Relaxed surfaces of SiTi4N3 (P63/mmc)

Miller indices refer to the conventional cell with roughly a = 3.0 Å, c = 22.7 Å. A slab's termination, or an adsorbate's site, needn't be the most stable one. Unless it was free, the lattice is the bulk crystal's, which may come from another functional.

A (10-10) slab (24 N, 8 Si and 32 Ti atoms), relaxed in r2SCAN:
64
Lattice="2.9899 0 0 0 22.5047 0 0 0 29.373" pbc="T T F"
Si 0 16.879 7.545
Ti 1.495 14.9 8.425
Ti 1.495 18.857 8.425
N 0 13.693 9.095
N 0 20.064 9.095
Si 1.495 16.879 10.011
Ti 1.495 12.61 10.099
Ti 1.495 21.147 10.099
N 0 11.313 10.813
N 0 22.444 10.813
Ti 0 14.91 10.911
Ti 0 18.847 10.911
Ti 1.495 1.075 11.756
Ti 1.495 10.177 11.756
N 1.495 13.751 11.755
N 1.495 20.006 11.755
N 0 2.393 12.403
N 0 8.86 12.403
Ti 0 12.586 12.626
Si 0 16.879 12.627
Ti 0 21.171 12.626
Ti 1.495 3.519 13.255
Ti 1.495 7.733 13.255
N 1.495 11.275 13.385
N 1.495 22.482 13.385
Ti 1.495 14.927 13.488
Ti 1.495 18.831 13.488
Si 0 5.626 13.906
Ti 0 1.218 14.259
Ti 0 10.034 14.259
N 0 13.762 14.383
N 0 19.995 14.383
N 1.495 2.51 14.99
N 1.495 8.742 14.99
Ti 1.495 12.471 15.114
Ti 1.495 21.286 15.114
Si 1.495 16.879 15.467
Ti 0 3.674 15.885
Ti 0 7.578 15.885
N 0 0.022 15.988
N 0 11.23 15.988
Ti 0 14.772 16.118
Ti 0 18.985 16.118
Ti 1.495 1.334 16.747
Si 1.495 5.626 16.746
Ti 1.495 9.919 16.747
N 1.495 13.645 16.97
N 1.495 20.112 16.97
N 0 2.499 17.618
N 0 8.753 17.618
Ti 0 12.327 17.617
Ti 0 21.43 17.617
Ti 1.495 3.657 18.462
Ti 1.495 7.595 18.462
N 1.495 0.06 18.56
N 1.495 11.192 18.56
Ti 0 1.357 19.274
Ti 0 9.895 19.274
Si 0 5.626 19.362
N 1.495 2.441 20.278
N 1.495 8.811 20.278
Ti 0 3.648 20.948
Ti 0 7.605 20.948
Si 1.495 5.626 21.828

A (10-11) slab (24 N, 8 Si and 32 Ti atoms), relaxed in r2SCAN with the first 38 atoms held:
64
Lattice="2.9899 0 0 1.495 22.6532 0 0 0 29.475" pbc="T T F"
N 2.99 7.957 11.572
Ti 2.99 11.624 11.994
N 1.495 19.234 12.001
Ti 1.495 6.705 12.297
Ti 2.99 0.248 12.422
Si 2.99 15.979 12.495
N 1.495 10.291 12.709
Si 2.99 4.603 12.924
Ti 2.99 20.333 12.996
Ti 1.495 13.876 13.122
N 1.495 1.347 13.418
Ti 2.99 8.957 13.425
Ti 1.495 17.884 13.583
N 2.99 12.624 13.846
N 1.495 21.469 13.995
N 1.495 7.661 14.144
Ti 2.99 2.401 14.408
Ti 1.495 11.328 14.566
N 2.99 18.938 14.573
Ti 2.99 6.409 14.869
Ti 2.99 22.605 14.995
Si 1.495 15.683 15.067
N 2.99 9.995 15.282
Si 1.495 4.307 15.496
Ti 1.495 20.037 15.568
Ti 2.99 13.58 15.694
N 2.99 1.051 15.99
Ti 1.495 8.661 15.997
Ti 2.99 17.588 16.155
N 1.495 12.328 16.419
N 2.99 21.173 16.568
N 2.99 7.365 16.717
Ti 1.495 2.105 16.98
Ti 2.99 11.032 17.139
N 1.495 18.642 17.145
Ti 1.495 6.113 17.441
Ti 1.495 22.309 17.567
N 1.495 9.699 17.854
Si 2.99 16.542 7.553
Ti 1.495 14.448 8.164
Ti 1.495 18.443 8.62
N 2.99 13.151 8.662
N 2.99 19.593 9.403
Ti 1.495 11.926 9.523
Si 1.495 16.264 9.971
N 2.99 10.545 10.111
Ti 1.495 20.593 10.517
Ti 2.99 14.161 10.596
Ti 1.495 9.32 10.97
Ti 2.99 18.173 11.053
N 1.495 12.893 11.272
N 2.99 21.835 11.375
Ti 2.99 19.842 18.048
Si 2.99 4.005 18.075
Ti 2.99 8.314 18.478
N 1.495 0.76 18.551
N 1.495 20.834 19.141
N 1.495 7.103 19.364
Ti 2.99 1.866 19.516
Ti 2.99 5.805 19.863
Ti 2.99 22.054 20.02
Si 1.495 3.772 20.931
N 2.99 0.408 21.145
Ti 1.495 1.467 21.918

A (10-12) slab (30 N, 10 Si and 40 Ti atoms), relaxed in r2SCAN:
80
Lattice="2.9899 0 0 0 23.0929 0 0 0 31.4591" pbc="T T F"
Ti 0 18.298 7.552
Si 0 15.941 8.283
N 1.495 19.218 8.462
Ti 1.495 13.909 9.246
N 0 12.587 9.606
Ti 0 20.095 9.694
Ti 1.495 17.618 9.961
Ti 1.495 11.271 10.314
N 0 9.835 10.702
N 1.495 21.196 10.654
N 0 18.611 11.037
Si 1.495 15.427 11.251
Ti 1.495 8.507 11.362
N 0 7.07 11.718
Ti 0 13.316 11.667
Ti 0 22.103 11.798
Ti 1.495 19.595 12.133
N 1.495 11.996 12.191
Ti 1.495 5.807 12.363
Ti 0 17.174 12.534
N 1.495 0.143 12.719
Si 0 3.569 12.671
Ti 0 10.648 12.732
N 1.495 9.239 13.229
N 0 20.681 13.192
N 1.495 18.105 13.619
Ti 0 1.123 13.719
Ti 0 7.831 13.759
Si 0 14.878 13.766
Ti 1.495 12.754 14.151
N 1.495 6.477 14.291
Ti 1.495 21.761 14.295
N 0 11.418 14.682
Ti 0 19.139 14.665
Ti 0 5.168 14.851
Si 1.495 2.998 14.984
Ti 1.495 16.625 15.096
Ti 1.495 10.039 15.21
N 0 22.791 15.311
N 0 8.643 15.73
N 1.495 20.189 15.73
N 0 17.588 16.148
Ti 1.495 7.247 16.249
Ti 1.495 0.661 16.363
Si 1.495 14.288 16.475
Ti 0 12.118 16.608
N 0 5.868 16.777
Ti 0 21.24 16.794
N 1.495 10.81 17.168
Ti 1.495 18.618 17.164
Ti 1.495 4.532 17.308
Si 0 2.408 17.693
Ti 0 9.455 17.7
Ti 0 16.163 17.741
N 1.495 22.274 17.84
N 1.495 8.047 18.23
N 0 19.698 18.267
Ti 0 6.638 18.727
N 1.495 17.143 18.74
Si 0 13.717 18.788
Ti 0 0.112 18.925
Ti 1.495 11.479 19.096
N 1.495 5.29 19.268
Ti 1.495 20.784 19.327
N 0 10.216 19.741
Ti 0 18.276 19.661
Ti 0 3.97 19.792
Ti 1.495 8.779 20.097
Si 1.495 1.859 20.208
N 0 21.768 20.423
N 0 7.451 20.757
N 1.495 19.183 20.805
Ti 1.495 6.015 21.145
Ti 1.495 22.761 21.498
Ti 0 20.284 21.766
N 0 4.699 21.853
Ti 1.495 3.377 22.213
N 1.495 21.16 22.997
Si 0 1.345 23.176
Ti 0 22.081 23.907
